Relaxed structures from a DFT study of SiH3(NMe2) adsorbed on Si(100)-(2×1), with one F on each dimer atom

They can include metastable forms and reference structures, such as a clean host or a free molecule. Learned potentials proposed many of the starting structures, and made any amorphous part.

A slab (C2F8H25NSi57), relaxed in r2SCAN+rVV10 with the first 32 atoms held:
93
Lattice="10.8715 0 0 0 10.8715 0 0 0 31" pbc="T T F"
H 0.805 0.805 5.004
H 6.24 0.804 5
H 1.912 1.912 5.004
H 7.35 1.914 5
H 3.523 3.523 5.004
H 8.957 3.522 5
H 4.63 4.63 5.004
H 10.068 4.632 5
H 0.804 6.24 5
H 6.241 6.241 5.004
H 7.348 7.348 5.004
H 1.914 7.35 5
H 3.522 8.957 5
H 8.959 8.959 5.004
H 4.632 10.068 5
H 10.066 10.066 5.004
Si 0 0 5.927
Si 5.436 0 5.927
Si 2.718 2.718 5.927
Si 8.154 2.718 5.927
Si 0 5.436 5.927
Si 5.436 5.436 5.927
Si 2.718 8.154 5.927
Si 8.154 8.154 5.927
Si 4.077 1.359 7.286
Si 9.513 1.359 7.286
Si 1.359 4.077 7.286
Si 6.795 4.077 7.286
Si 4.077 6.795 7.286
Si 9.513 6.795 7.286
Si 1.359 9.513 7.286
Si 6.795 9.513 7.286
Si 8.131 0.02 8.643
Si 5.454 2.698 8.643
Si 10.856 2.737 8.643
Si 8.177 5.416 8.642
Si 2.698 5.453 8.643
Si 0.02 8.132 8.643
Si 5.416 8.178 8.642
Si 2.738 10.853 8.643
Si 1.363 1.36 9.935
Si 4.075 4.073 9.934
Si 6.798 6.8 9.923
Si 9.51 9.511 9.927
Si 6.79 1.358 10.07
Si 9.518 4.077 10.067
Si 1.36 6.792 10.069
Si 4.078 9.517 10.07
Si 5.438 5.443 11.242
Si 10.867 -0.001 11.25
Si 2.724 2.712 11.274
Si 8.154 8.153 11.259
Si 5.43 0.005 11.472
Si 8.157 2.716 11.451
Si 0.007 5.43 11.466
Si 2.718 8.155 11.455
Si 9.568 1.302 12.721
Si 1.421 4.015 12.743
Si 6.744 4.141 12.701
Si 4.136 6.741 12.715
Si 9.46 6.848 12.728
Si 6.85 9.457 12.729
Si 1.3 9.57 12.715
Si 4.02 1.414 12.763
Si 2.198 0.493 13.945
Si 0.492 2.213 13.943
Si 4.954 3.238 13.927
Si 3.233 4.938 13.929
Si 7.649 5.935 13.921
Si 5.939 7.646 13.924
Si 10.371 8.657 13.923
Si 8.658 10.368 13.926
F 0.019 2.619 15.421
F 5.467 2.894 15.411
F 2.845 5.4 15.418
F 8.025 5.538 15.429
F 5.547 8.02 15.435
F 10.764 8.271 15.43
F 8.274 10.757 15.433
F 2.557 10.863 15.43
H 2.795 2.634 15.717
Si 2.947 2.405 17.218
H 4.079 1.469 17.375
H 4.684 5.248 17.42
H 1.653 1.842 17.661
H 2.173 5.622 17.81
H 5.349 3.682 17.926
N 3.263 3.827 18.104
C 4.583 4.426 18.144
H 1.232 4.249 18.421
C 2.201 4.747 18.471
H 4.778 4.838 19.14
H 2.35 5.102 19.496

A slab (C2F8H25NSi57), relaxed in r2SCAN+rVV10 with the first 32 atoms held:
93
Lattice="10.8715 0 0 0 10.8715 0 0 0 31" pbc="T T F"
H 0.805 0.805 5.004
H 6.24 0.804 5
H 1.912 1.912 5.004
H 7.35 1.914 5
H 3.523 3.523 5.004
H 8.957 3.522 5
H 4.63 4.63 5.004
H 10.068 4.632 5
H 0.804 6.24 5
H 6.241 6.241 5.004
H 7.348 7.348 5.004
H 1.914 7.35 5
H 3.522 8.957 5
H 8.959 8.959 5.004
H 4.632 10.068 5
H 10.066 10.066 5.004
Si 0 0 5.927
Si 5.436 0 5.927
Si 2.718 2.718 5.927
Si 8.154 2.718 5.927
Si 0 5.436 5.927
Si 5.436 5.436 5.927
Si 2.718 8.154 5.927
Si 8.154 8.154 5.927
Si 4.077 1.359 7.286
Si 9.513 1.359 7.286
Si 1.359 4.077 7.286
Si 6.795 4.077 7.286
Si 4.077 6.795 7.286
Si 9.513 6.795 7.286
Si 1.359 9.513 7.286
Si 6.795 9.513 7.286
Si 8.133 0.025 8.642
Si 5.456 2.7 8.643
Si 10.849 2.738 8.643
Si 8.172 5.416 8.643
Si 2.702 5.455 8.643
Si 0.023 8.134 8.642
Si 5.416 8.171 8.643
Si 2.737 10.851 8.643
Si 1.357 1.358 9.928
Si 4.081 4.078 9.935
Si 6.793 6.791 9.933
Si 9.516 9.518 9.922
Si 6.795 1.365 10.07
Si 9.508 4.076 10.07
Si 1.364 6.795 10.067
Si 4.077 9.511 10.069
Si 8.156 8.162 11.242
Si 0 0 11.259
Si 2.714 2.718 11.251
Si 5.441 5.43 11.274
Si 5.435 0.003 11.454
Si 8.147 2.724 11.473
Si 0.003 5.435 11.451
Si 2.724 8.149 11.466
Si 9.568 1.304 12.729
Si 4.018 1.418 12.717
Si 1.414 4.021 12.721
Si 4.138 6.734 12.741
Si 9.461 6.859 12.701
Si 6.854 9.46 12.713
Si 1.306 9.567 12.728
Si 6.737 4.134 12.763
Si 2.217 0.505 13.924
Si 0.505 2.216 13.926
Si 4.916 3.215 13.947
Si 3.209 4.933 13.942
Si 7.67 5.959 13.928
Si 5.949 7.66 13.927
Si 10.367 8.654 13.92
Si 8.656 10.365 13.923
F 2.61 0.118 15.431
F 0.121 2.605 15.433
F 5.274 2.719 15.433
F 2.734 5.341 15.419
F 8.182 5.615 15.412
F 5.558 8.127 15.412
F 10.742 8.258 15.429
F 8.264 10.738 15.434
H 5.507 5.368 15.72
Si 5.653 5.155 17.224
H 6.784 4.22 17.395
H 7.385 8.005 17.413
H 4.358 4.595 17.667
H 4.878 8.381 17.797
H 8.051 6.442 17.925
N 5.964 6.585 18.098
C 7.284 7.186 18.139
H 3.931 7.009 18.399
C 4.901 7.505 18.457
H 7.476 7.601 19.134
H 5.04 7.859 19.485

A slab (C2F8H25NSi57), relaxed in r2SCAN+rVV10 with the first 32 atoms held:
93
Lattice="10.8715 0 0 0 10.8715 0 0 0 31" pbc="T T F"
H 0.805 0.805 5.004
H 6.24 0.804 5
H 1.912 1.912 5.004
H 7.35 1.914 5
H 3.523 3.523 5.004
H 8.957 3.522 5
H 4.63 4.63 5.004
H 10.068 4.632 5
H 0.804 6.24 5
H 6.241 6.241 5.004
H 7.348 7.348 5.004
H 1.914 7.35 5
H 3.522 8.957 5
H 8.959 8.959 5.004
H 4.632 10.068 5
H 10.066 10.066 5.004
Si 0 0 5.927
Si 5.436 0 5.927
Si 2.718 2.718 5.927
Si 8.154 2.718 5.927
Si 0 5.436 5.927
Si 5.436 5.436 5.927
Si 2.718 8.154 5.927
Si 8.154 8.154 5.927
Si 4.077 1.359 7.286
Si 9.513 1.359 7.286
Si 1.359 4.077 7.286
Si 6.795 4.077 7.286
Si 4.077 6.795 7.286
Si 9.513 6.795 7.286
Si 1.359 9.513 7.286
Si 6.795 9.513 7.286
Si 8.135 0.019 8.643
Si 5.45 2.704 8.64
Si 10.848 2.74 8.643
Si 8.174 5.417 8.642
Si 2.697 5.457 8.645
Si 0.03 8.124 8.643
Si 5.415 8.177 8.643
Si 2.737 10.852 8.642
Si 1.358 1.361 9.926
Si 4.074 4.081 9.934
Si 6.793 6.795 9.928
Si 9.522 9.504 9.919
Si 6.79 1.367 10.059
Si 9.515 4.084 10.072
Si 1.364 6.79 10.085
Si 4.071 9.511 10.071
Si 8.171 8.143 11.248
Si 0.011 10.858 11.248
Si 2.716 2.715 11.256
Si 5.439 5.438 11.26
Si 5.424 0.018 11.449
Si 8.137 2.732 11.452
Si 0.016 5.416 11.48
Si 2.738 8.14 11.479
Si 9.55 1.294 12.684
Si 4.022 1.441 12.73
Si 1.44 4.001 12.749
Si 6.713 4.131 12.736
Si 9.471 6.841 12.735
Si 6.865 9.48 12.68
Si 1.313 9.556 12.733
Si 4.155 6.72 12.751
Si 2.21 0.512 13.912
Si 0.471 2.192 13.883
Si 4.856 3.294 13.938
Si 7.641 5.948 13.914
Si 5.965 7.692 13.88
Si 10.364 8.664 13.923
Si 8.657 10.372 13.903
Si 3.014 5.147 14.116
F 1.788 6.34 14.426
F 2.58 0.169 15.445
F 0.021 2.553 15.396
F 5.42 2.712 15.357
F 7.98 5.58 15.449
F 5.604 8.153 15.391
F 8.268 10.758 15.414
F 10.695 8.339 15.466
N 3.112 5.093 16.096
H 3.376 2.978 16.226
H 5.217 4.738 16.195
H 1.687 3.534 16.341
H 4.733 6.449 16.329
H 2.375 7.679 16.483
C 2.716 3.748 16.619
C 4.48 5.427 16.601
H 0.565 5.909 16.58
Si 1.951 6.319 16.844
H 2.802 3.752 17.707
H 4.487 5.333 17.688
H 2.237 6.103 18.288

A slab (C2F8H25NSi57), relaxed in r2SCAN+rVV10 with the first 32 atoms held:
93
Lattice="10.8715 0 0 0 10.8715 0 0 0 31" pbc="T T F"
H 0.805 0.805 5.004
H 6.24 0.804 5
H 1.912 1.912 5.004
H 7.35 1.914 5
H 3.523 3.523 5.004
H 8.957 3.522 5
H 4.63 4.63 5.004
H 10.068 4.632 5
H 0.804 6.24 5
H 6.241 6.241 5.004
H 7.348 7.348 5.004
H 1.914 7.35 5
H 3.522 8.957 5
H 8.959 8.959 5.004
H 4.632 10.068 5
H 10.066 10.066 5.004
Si 0 0 5.927
Si 5.436 0 5.927
Si 2.718 2.718 5.927
Si 8.154 2.718 5.927
Si 0 5.436 5.927
Si 5.436 5.436 5.927
Si 2.718 8.154 5.927
Si 8.154 8.154 5.927
Si 4.077 1.359 7.286
Si 9.513 1.359 7.286
Si 1.359 4.077 7.286
Si 6.795 4.077 7.286
Si 4.077 6.795 7.286
Si 9.513 6.795 7.286
Si 1.359 9.513 7.286
Si 6.795 9.513 7.286
Si 8.132 0.021 8.643
Si 5.452 2.698 8.643
Si 10.853 2.738 8.643
Si 8.178 5.416 8.641
Si 2.699 5.454 8.643
Si 0.021 8.13 8.641
Si 5.416 8.176 8.643
Si 2.738 10.855 8.643
Si 1.362 1.363 9.934
Si 4.074 4.075 9.935
Si 6.8 6.796 9.924
Si 9.512 9.509 9.924
Si 6.79 1.359 10.069
Si 9.515 4.077 10.07
Si 1.36 6.792 10.07
Si 4.077 9.519 10.069
Si 5.446 5.434 11.246
Si 0.002 10.863 11.246
Si 2.712 2.724 11.275
Si 8.152 8.156 11.257
Si 5.429 0.008 11.47
Si 8.151 2.718 11.454
Si 0.005 5.431 11.467
Si 2.719 8.157 11.454
Si 9.567 1.294 12.702
Si 4.013 1.423 12.747
Si 6.739 4.131 12.725
Si 4.142 6.74 12.703
Si 9.458 6.851 12.723
Si 6.849 9.459 12.73
Si 1.305 9.569 12.724
Si 1.412 4.024 12.759
Si 2.205 0.502 13.943
Si 0.482 2.203 13.932
Si 4.934 3.231 13.945
Si 3.233 4.954 13.931
Si 7.654 5.938 13.924
Si 5.938 7.646 13.923
Si 10.371 8.656 13.924
Si 8.661 10.37 13.922
F 2.597 0.053 15.432
F 10.822 2.557 15.406
F 5.383 2.836 15.433
F 2.875 5.488 15.404
F 8.049 5.55 15.431
F 5.541 8.024 15.43
F 10.759 8.262 15.431
F 8.284 10.768 15.429
H 2.514 2.92 15.785
Si 2.427 3.042 17.302
H 0.998 6.136 17.289
H 10.102 4.235 17.363
H 3.775 3.489 17.719
H 2.086 1.679 17.768
N 1.274 4.131 17.922
H 2.586 5.768 17.977
H 10.621 2.695 18.061
C 10.753 3.775 18.117
C 1.522 5.553 18.058
H 1.173 5.9 19.037
H 10.416 4.113 19.104

A slab (C2F8H25NSi57), relaxed in r2SCAN+rVV10 with the first 32 atoms held:
93
Lattice="10.8715 0 0 0 10.8715 0 0 0 31" pbc="T T F"
H 0.805 0.805 5.004
H 6.24 0.804 5
H 1.912 1.912 5.004
H 7.35 1.914 5
H 3.523 3.523 5.004
H 8.957 3.522 5
H 4.63 4.63 5.004
H 10.068 4.632 5
H 0.804 6.24 5
H 6.241 6.241 5.004
H 7.348 7.348 5.004
H 1.914 7.35 5
H 3.522 8.957 5
H 8.959 8.959 5.004
H 4.632 10.068 5
H 10.066 10.066 5.004
Si 0 0 5.927
Si 5.436 0 5.927
Si 2.718 2.718 5.927
Si 8.154 2.718 5.927
Si 0 5.436 5.927
Si 5.436 5.436 5.927
Si 2.718 8.154 5.927
Si 8.154 8.154 5.927
Si 4.077 1.359 7.286
Si 9.513 1.359 7.286
Si 1.359 4.077 7.286
Si 6.795 4.077 7.286
Si 4.077 6.795 7.286
Si 9.513 6.795 7.286
Si 1.359 9.513 7.286
Si 6.795 9.513 7.286
Si 8.135 0.019 8.643
Si 5.454 2.7 8.642
Si 10.85 2.74 8.643
Si 8.177 5.416 8.643
Si 2.696 5.455 8.643
Si 0.018 8.133 8.643
Si 5.421 8.173 8.643
Si 2.739 10.849 8.641
Si 1.36 1.359 9.922
Si 4.074 4.076 9.93
Si 6.804 6.798 9.931
Si 9.509 9.508 9.933
Si 6.797 1.362 10.066
Si 9.516 4.082 10.076
Si 1.35 6.787 10.07
Si 4.08 9.512 10.068
Si 10.869 0.005 11.246
Si 5.438 5.442 11.246
Si 2.705 2.72 11.253
Si 8.163 8.146 11.274
Si 2.718 8.144 11.448
Si 5.439 0.007 11.457
Si 8.15 2.724 11.461
Si 10.87 5.435 11.484
Si 9.568 1.307 12.722
Si 4.022 1.424 12.718
Si 1.421 4.019 12.74
Si 6.73 4.141 12.725
Si 4.127 6.726 12.716
Si 6.848 9.462 12.727
Si 1.306 9.566 12.701
Si 9.46 6.845 12.767
Si 2.224 0.49 13.905
Si 0.518 2.196 13.916
Si 4.915 3.24 13.929
Si 3.208 4.944 13.948
Si 7.624 5.949 13.936
Si 5.917 7.659 13.917
Si 10.382 8.673 13.925
Si 8.659 10.372 13.926
F 10.727 5.37 15.196
H 2.841 5.316 15.339
F 2.598 0.104 15.419
F 5.313 2.837 15.432
F 5.516 8.032 15.429
F 10.821 8.362 15.44
F 8.28 10.76 15.436
F 0.167 2.497 15.457
F 7.914 5.566 15.471
Si 10.641 5.333 16.827
H 9.865 4.128 17.156
H 10.005 6.605 17.203
H 2.882 3.871 17.269
H 3.032 6.43 17.315
N 1.294 5.243 17.557
H 1.537 7.329 17.62
H 1.313 3.146 17.659
C 1.966 3.993 17.863
C 2.085 6.42 17.871
H 2.253 3.961 18.92
H 2.329 6.447 18.939
